Relaxed structures: P63/mmc RhTe(10-11) on Fm-3m TaN(100)

4 cells of RhTe(10-11) on 11 of TaN(100), with [11-2-3] along [01-3]; the film is strained by +1.0% and −1.8% in the plane and +0.7% along its normal. The learned potential PET-MAD placed the film on the substrate, for up to three pairs of terminations. DFT then relaxed up to 6 Å on each side of the interface, with the rest of the substrate held and the rest of the film rigid, and the same atoms of each slab alone.

The interface (66 N, 32 Rh, 66 Ta and 32 Te atoms), relaxed in r2SCAN+rVV10:
196
Lattice="3.1032 6.2063 0 -12.4126 9.3095 0 0 0 38.4" pbc="T T F"
N -3.381 3.003 7.295
N -0.277 3.003 7.295
N -6.484 6.106 7.295
N -3.381 6.106 7.295
N -0.277 6.106 7.295
N 2.826 6.106 7.295
N -9.587 9.209 7.295
N -6.484 9.209 7.295
N -3.381 9.209 7.295
N -9.587 12.312 7.295
N -6.484 12.312 7.295
Ta -1.831 1.448 7.656
Ta -4.934 4.551 7.656
Ta -1.831 4.551 7.656
Ta 1.273 4.551 7.656
Ta -8.037 7.654 7.656
Ta -4.934 7.654 7.656
Ta -1.831 7.654 7.656
Ta -11.14 10.757 7.656
Ta -8.037 10.757 7.656
Ta -4.934 10.757 7.656
Ta -8.037 13.86 7.656
Ta -3.341 3.025 9.581
Ta -0.238 3.025 9.581
Ta -6.444 6.128 9.581
Ta -3.341 6.128 9.581
Ta -0.238 6.128 9.581
Ta 2.865 6.128 9.581
Ta -9.547 9.231 9.581
Ta -6.444 9.231 9.581
Ta -3.341 9.231 9.581
Ta -9.547 12.334 9.581
Ta -6.444 12.334 9.581
N -1.789 1.476 9.832
N -4.892 4.58 9.832
N -1.789 4.58 9.832
N 1.314 4.58 9.832
N -7.995 7.683 9.832
N -4.892 7.683 9.832
N -1.789 7.683 9.832
N -11.098 10.786 9.832
N -7.995 10.786 9.832
N -4.892 10.786 9.832
N -7.995 13.889 9.832
N -3.404 3.011 11.836
N -0.301 3.011 11.836
N -6.507 6.114 11.836
N -3.404 6.114 11.836
N -0.301 6.114 11.836
N 2.802 6.114 11.836
N -9.61 9.217 11.836
N -6.507 9.217 11.836
N -3.404 9.217 11.836
N -9.61 12.32 11.836
N -6.507 12.32 11.836
Ta -1.844 1.462 12.047
Ta -4.947 4.565 12.047
Ta -1.844 4.565 12.047
Ta 1.259 4.565 12.047
Ta -8.05 7.668 12.047
Ta -4.947 7.668 12.047
Ta -1.844 7.668 12.047
Ta -11.154 10.771 12.047
Ta -8.05 10.771 12.047
Ta -4.947 10.771 12.047
Ta -8.05 13.874 12.047
Ta -0.132 2.969 14.045
Ta -6.503 6.19 14.048
Ta -9.57 9.237 14.008
Ta -3.477 9.406 14.042
Ta -9.606 12.309 14.021
Ta -6.442 12.449 14.033
Ta -3.346 3.006 14.055
Ta -3.204 6.03 14.078
Ta 2.897 6.106 14.059
Ta -0.375 6.191 14.058
N -4.794 7.609 14.148
Ta -6.388 9.258 14.108
N -1.766 1.458 14.219
N 1.271 4.65 14.244
N -1.951 7.833 14.217
N -7.98 10.803 14.238
N -1.698 4.438 14.271
N -4.906 4.617 14.269
N -8.051 13.862 14.299
N -7.999 7.766 14.366
N -11.086 10.721 14.364
N -4.984 10.942 14.368
N -0.201 5.979 16.238
Ta -4.969 7.881 16.23
N -0.314 2.97 16.328
N -3.351 3.075 16.279
N 2.832 6.115 16.335
N -3.388 6.26 16.291
N -9.633 9.247 16.265
N -3.293 9.263 16.343
N -6.576 12.31 16.337
N -9.477 12.374 16.253
N -6.497 6.245 16.352
Ta 1.188 7.625 16.385
Ta -1.641 7.651 16.353
N -6.6 9.264 16.388
Ta 1.315 4.436 16.453
Ta -1.83 4.61 16.483
Ta -4.894 4.671 16.508
Ta -8.151 10.746 16.485
Ta -8.155 7.679 16.642
Ta -4.97 10.848 16.572
Ta -11.082 10.854 16.572
Ta -7.969 13.959 16.553
N -4.798 7.707 18.31
Ta -0.261 6.055 18.432
N -1.725 7.893 18.439
N -1.813 1.406 18.508
Ta -3.271 5.992 18.464
Ta -6.245 6.056 18.533
Ta -3.367 9.407 18.506
Ta -9.761 12.315 18.536
N -1.822 4.317 18.6
N 1.245 4.625 18.593
Ta -9.595 9.266 18.554
Ta -6.267 9.399 18.555
N -7.96 10.847 18.581
Ta -6.348 12.384 18.648
N -8.225 13.918 18.592
N -4.728 4.433 18.693
N -7.68 7.739 18.688
N -11.242 10.621 18.708
Ta -0.264 2.885 18.924
N -4.797 10.967 18.86
Ta -3.362 3.016 19.244
Ta 2.798 6.107 19.207
Rh -4.646 7.714 20.348
Rh -1.616 7.001 20.443
Rh -8.717 8.046 20.606
Rh -0.528 2.542 21.32
Te -10.379 12.521 21.398
Rh 2.583 5.799 21.47
Rh -3.711 3.237 21.624
Te -5.523 5.273 21.617
Te -6.381 11.92 21.573
Te -1.678 4.792 21.818
Rh -4.622 9.995 22.107
Rh -8.645 10.636 22.079
Te 0.562 7.12 22.168
Te -10.53 8.949 22.176
Te -6.798 8.612 22.264
Te -3.071 7.97 22.422
Rh 0.453 4.585 23.464
Rh -7.348 6.25 23.464
Rh -7.889 13.008 23.547
Rh -3.563 5.484 23.558
Te 0.005 2.195 24.604
Te -3.87 3.05 24.725
Te -4.635 10.092 24.732
Te -8.53 10.739 24.716
Rh -10.746 9.314 24.949
Rh 0.789 7.023 24.962
Rh -6.863 8.624 24.989
Rh -3.013 7.795 25.091
Te -9.946 14.16 25.199
Te -1.408 5.61 25.263
Te -5.32 6.461 25.283
Te -9.121 7.211 25.274
Rh -1.829 3.237 26.437
Rh -2.605 10.219 26.437
Rh -6.484 10.995 26.437
Rh -10.363 11.77 26.437
Te 0.855 7.074 27.733
Te -3.024 7.849 27.733
Te -6.903 8.625 27.733
Te -10.782 9.401 27.733
Rh -1.41 5.611 28.002
Rh -5.289 6.386 28.002
Rh -9.167 7.162 28.002
Rh -9.943 14.144 28.002
Te 0.21 3.44 28.105
Te -3.669 4.216 28.105
Te -4.445 11.198 28.105
Te -8.324 11.974 28.105
Rh -0.19 1.154 29.449
Rh -0.966 8.136 29.449
Rh -4.845 8.912 29.449
Rh -8.724 9.688 29.449
Rh 0.271 3.704 30.631
Rh -3.608 4.479 30.631
Rh -4.384 11.462 30.631
Rh -8.263 12.237 30.631
Te -1.345 5.778 30.726
Te -5.224 6.554 30.726
Te -9.103 7.329 30.726
Te -9.878 14.312 30.726
Te -1.994 2.359 31.176
Te -2.77 9.341 31.176
Te -6.649 10.117 31.176
Te -10.528 10.893 31.176

The strained slab of P63/mmc RhTe(10-11) alone (32 Rh and 32 Te atoms), relaxed in r2SCAN+rVV10:
64
Lattice="3.1032 6.2063 0 -12.4126 9.3095 0 0 0 24" pbc="T T F"
Te 0.837 7.507 7.278
Te -3.042 8.283 7.279
Te -6.92 9.053 7.278
Te -10.799 9.832 7.28
Te -1.578 4.7 7.659
Te -5.458 5.483 7.663
Te -6.233 12.458 7.659
Te -10.111 13.234 7.66
Rh 0.079 2.627 7.984
Rh -3.804 3.405 7.984
Rh -4.58 10.388 7.977
Rh -8.454 11.159 7.982
Rh 2.595 6.295 8.839
Rh -1.283 7.072 8.841
Rh -5.158 7.852 8.834
Rh -9.039 8.621 8.841
Rh 0.242 4.758 9.711
Rh -3.641 5.537 9.714
Rh -7.508 6.309 9.711
Rh -8.293 13.29 9.711
Te -0.088 2.269 10.559
Te -3.966 3.047 10.558
Te -4.744 10.027 10.555
Te -8.623 10.802 10.557
Rh 0.742 7.105 11.031
Rh -3.137 7.882 11.033
Rh -7.016 8.656 11.032
Rh -10.895 9.431 11.032
Te 2.333 4.975 11.276
Te -1.546 5.751 11.276
Te -5.424 6.529 11.279
Te -9.303 7.3 11.276
Rh -1.936 3.304 12.392
Rh -2.711 10.286 12.392
Rh -6.59 11.061 12.392
Rh -10.469 11.837 12.392
Te 0.748 7.14 13.688
Te -3.131 7.916 13.688
Te -7.009 8.692 13.688
Te -10.889 9.468 13.688
Rh 2.363 4.902 13.958
Rh -1.516 5.677 13.958
Rh -5.395 6.453 13.958
Rh -9.274 7.229 13.958
Te 0.103 3.507 14.06
Te -3.776 4.283 14.06
Te -4.551 11.265 14.06
Te -8.43 12.041 14.06
Rh -0.297 1.221 15.404
Rh -1.073 8.203 15.404
Rh -4.952 8.979 15.404
Rh -8.83 9.755 15.404
Rh 0.164 3.771 16.587
Rh -3.715 4.546 16.587
Rh -4.49 11.528 16.587
Rh -8.369 12.304 16.587
Te 2.428 5.069 16.682
Te -1.451 5.845 16.682
Te -5.33 6.62 16.682
Te -9.209 7.396 16.682
Te -2.101 2.426 17.131
Te -2.877 9.408 17.131
Te -6.756 10.184 17.131
Te -10.634 10.96 17.131

The interface (66 N, 32 Rh, 66 Ta and 32 Te atoms), relaxed in r2SCAN+rVV10:
196
Lattice="3.1032 6.2063 0 -12.4126 9.3095 0 0 0 38.4" pbc="T T F"
N -3.381 3.003 7.121
N -0.277 3.003 7.121
N -6.484 6.106 7.121
N -3.381 6.106 7.121
N -0.277 6.106 7.121
N 2.826 6.106 7.121
N -9.587 9.209 7.121
N -6.484 9.209 7.121
N -3.381 9.209 7.121
N -9.587 12.312 7.121
N -6.484 12.312 7.121
Ta -1.831 1.448 7.482
Ta -4.934 4.551 7.482
Ta -1.831 4.551 7.482
Ta 1.273 4.551 7.482
Ta -8.037 7.654 7.482
Ta -4.934 7.654 7.482
Ta -1.831 7.654 7.482
Ta -11.14 10.757 7.482
Ta -8.037 10.757 7.482
Ta -4.934 10.757 7.482
Ta -8.037 13.86 7.482
Ta -3.341 3.025 9.408
Ta -0.238 3.025 9.408
Ta -6.444 6.128 9.408
Ta -3.341 6.128 9.408
Ta -0.238 6.128 9.408
Ta 2.865 6.128 9.408
Ta -9.547 9.231 9.408
Ta -6.444 9.231 9.408
Ta -3.341 9.231 9.408
Ta -9.547 12.334 9.408
Ta -6.444 12.334 9.408
N -1.789 1.476 9.659
N -4.892 4.58 9.659
N -1.789 4.58 9.659
N 1.314 4.58 9.659
N -7.995 7.683 9.659
N -4.892 7.683 9.659
N -1.789 7.683 9.659
N -11.098 10.786 9.659
N -7.995 10.786 9.659
N -4.892 10.786 9.659
N -7.995 13.889 9.659
N -3.404 3.011 11.662
N -0.301 3.011 11.662
N -6.507 6.114 11.662
N -3.404 6.114 11.662
N -0.301 6.114 11.662
N 2.802 6.114 11.662
N -9.61 9.217 11.662
N -6.507 9.217 11.662
N -3.404 9.217 11.662
N -9.61 12.32 11.662
N -6.507 12.32 11.662
Ta -1.844 1.462 11.874
Ta -4.947 4.565 11.874
Ta -1.844 4.565 11.874
Ta 1.259 4.565 11.874
Ta -8.05 7.668 11.874
Ta -4.947 7.668 11.874
Ta -1.844 7.668 11.874
Ta -11.154 10.771 11.874
Ta -8.05 10.771 11.874
Ta -4.947 10.771 11.874
Ta -8.05 13.874 11.874
Ta -6.435 6.317 13.836
Ta -3.489 2.986 13.891
Ta -0.253 3.162 13.897
Ta -0.234 5.974 13.879
Ta -3.378 6.234 13.868
Ta 3.02 6.15 13.855
Ta -3.18 9.194 13.895
Ta -9.618 9.324 13.878
Ta -6.443 9.275 13.894
Ta -6.354 12.229 13.9
Ta -9.421 12.317 13.853
N -1.787 1.457 14.021
N -1.983 4.563 14.045
N 1.496 4.579 14.033
N -4.93 4.719 14.044
N -4.714 10.751 14.008
N -7.865 13.808 14.028
N -8.08 7.764 14.108
N -11.102 10.979 14.064
N -1.737 7.531 14.174
N -4.847 7.806 14.154
N -7.976 10.763 14.187
N 2.731 6.064 16.044
N -3.213 3.045 16.147
N -6.324 6.098 16.07
N -0.289 6.27 16.066
N -3.418 9.235 16.139
N -0.252 2.935 16.152
Ta -4.881 4.38 16.184
Ta -1.616 4.603 16.205
Ta 1.126 4.582 16.198
N -3.311 6.093 16.179
N -9.446 9.256 16.162
N -6.391 9.307 16.166
Ta -11.162 10.681 16.217
Ta -4.874 10.914 16.171
N -9.575 12.38 16.155
N -6.462 12.431 16.221
Ta -8.01 14.092 16.15
Ta -1.794 1.41 16.296
Ta -7.908 7.676 16.344
Ta -4.894 7.651 16.408
Ta -1.807 7.747 16.405
Ta -7.997 10.858 16.433
N -7.984 13.949 18.222
N -1.716 4.468 18.264
N 1.283 4.465 18.282
N -4.919 4.639 18.261
Ta -0.2 6.024 18.299
Ta -6.557 6.29 18.32
Ta 2.883 6.256 18.281
N -11.131 10.841 18.345
N -4.818 10.786 18.264
N -1.73 1.547 18.406
Ta -3.338 2.923 18.37
Ta -3.447 6.292 18.365
Ta -9.419 9.229 18.393
Ta -6.428 9.316 18.401
Ta -9.565 12.287 18.393
N -8.111 7.676 18.543
Ta -6.677 12.229 18.511
N -4.869 7.866 18.617
N -1.782 7.59 18.664
N -8.064 10.727 18.656
Ta -3.138 9.275 18.817
Ta -0.243 2.977 19.088
Te 0.148 4.775 21.124
Te -3.682 5.215 21.081
Te -7.415 5.947 21.085
Te -8.212 12.976 21.056
Te -0.325 0.98 21.193
Rh -2.052 3.084 21.235
Rh -2.881 9.88 21.152
Rh -6.643 10.799 21.228
Te -9.026 9.601 21.346
Rh -10.566 11.819 21.251
Te -1.174 7.984 21.677
Te -5.14 8.722 21.659
Rh 2.302 4.931 22.812
Rh -9.325 7.25 22.811
Rh -1.69 5.632 22.872
Rh -5.478 6.368 22.88
Te -1.986 3.233 24.04
Te -6.672 11.062 24.001
Te -10.553 11.835 23.998
Te -2.782 10.268 24.124
Rh -1.155 8.093 24.309
Rh -5.075 8.906 24.292
Rh -0.377 1.067 24.424
Rh -8.938 9.637 24.364
Te -8.078 14.441 24.521
Te 0.464 5.889 24.558
Te -3.442 6.68 24.59
Te -7.321 7.47 24.552
Rh 0.05 3.489 25.792
Rh -3.825 4.267 25.799
Rh -4.644 11.293 25.779
Rh -8.528 12.065 25.756
Te -0.382 1.119 27.044
Te -1.158 8.101 27.044
Te -5.037 8.877 27.044
Te -8.916 9.652 27.044
Rh 0.459 5.909 27.299
Rh -3.42 6.684 27.299
Rh -7.299 7.46 27.299
Rh -8.075 14.442 27.299
Te -1.806 4.465 27.501
Te -5.685 5.241 27.501
Te -6.46 12.223 27.501
Te -10.339 12.999 27.501
Rh -2.217 2.126 28.788
Rh -2.992 9.108 28.788
Rh -6.871 9.884 28.788
Rh -10.75 10.66 28.788
Te 0.48 5.871 29.976
Te -3.399 6.647 29.976
Te -7.278 7.423 29.976
Te -8.054 14.405 29.976
Rh -1.796 4.502 30.132
Rh -5.675 5.278 30.132
Rh -6.451 12.26 30.132
Rh -10.33 13.036 30.132
Te -0.17 2.46 30.655
Te -4.048 3.236 30.655
Te -4.824 10.218 30.655
Te -8.703 10.993 30.655
Rh 2.568 6.256 31.289
Rh -1.311 7.031 31.289
Rh -5.19 7.807 31.289
Rh -9.069 8.583 31.289

The strained slab of P63/mmc RhTe(10-11) alone (32 Rh and 32 Te atoms), relaxed in r2SCAN+rVV10:
64
Lattice="3.1032 6.2063 0 -12.4126 9.3095 0 0 0 24" pbc="T T F"
Te 0.068 4.45 6.916
Te -3.811 5.226 6.916
Te -7.69 6.002 6.916
Te -8.466 12.984 6.916
Te -0.576 1.03 7.255
Te -1.352 8.013 7.254
Te -5.231 8.788 7.254
Te -9.109 9.564 7.254
Rh -2.189 3.095 7.51
Rh -2.965 10.077 7.51
Rh -6.843 10.852 7.511
Rh -10.722 11.628 7.511
Rh 2.15 4.91 8.635
Rh -1.729 5.686 8.635
Rh -5.607 6.462 8.635
Rh -9.487 7.238 8.635
Rh -0.503 1.272 9.971
Te -2.113 3.415 9.985
Rh -1.28 8.255 9.971
Rh -5.159 9.031 9.97
Rh -9.037 9.806 9.97
Te -2.889 10.397 9.985
Te -6.768 11.174 9.985
Te -10.646 11.949 9.985
Te 0.34 6.002 10.331
Te -3.539 6.778 10.331
Te -7.418 7.554 10.331
Te -8.193 14.536 10.331
Rh -0.084 3.549 11.672
Rh -3.963 4.325 11.672
Rh -4.739 11.307 11.672
Rh -8.618 12.083 11.672
Te -0.493 1.186 12.868
Te -1.269 8.168 12.868
Te -5.148 8.944 12.868
Te -9.027 9.719 12.868
Rh 0.348 5.976 13.123
Rh -3.531 6.751 13.123
Rh -7.41 7.527 13.123
Rh -8.186 14.509 13.123
Te -1.917 4.532 13.325
Te -5.796 5.308 13.325
Te -6.572 12.29 13.325
Te -10.451 13.066 13.325
Rh -2.328 2.193 14.612
Rh -3.104 9.175 14.612
Rh -6.983 9.951 14.612
Rh -10.862 10.727 14.612
Te 0.368 5.938 15.801
Te -3.511 6.714 15.801
Te -7.389 7.49 15.801
Te -8.165 14.472 15.801
Rh -1.908 4.569 15.957
Rh -5.787 5.345 15.957
Rh -6.562 12.327 15.957
Rh -10.441 13.103 15.957
Te -0.281 2.527 16.479
Te -4.16 3.302 16.479
Te -4.935 10.285 16.479
Te -8.814 11.06 16.479
Rh 2.457 6.323 17.114
Rh -1.422 7.098 17.114
Rh -5.301 7.874 17.114
Rh -9.18 8.65 17.114
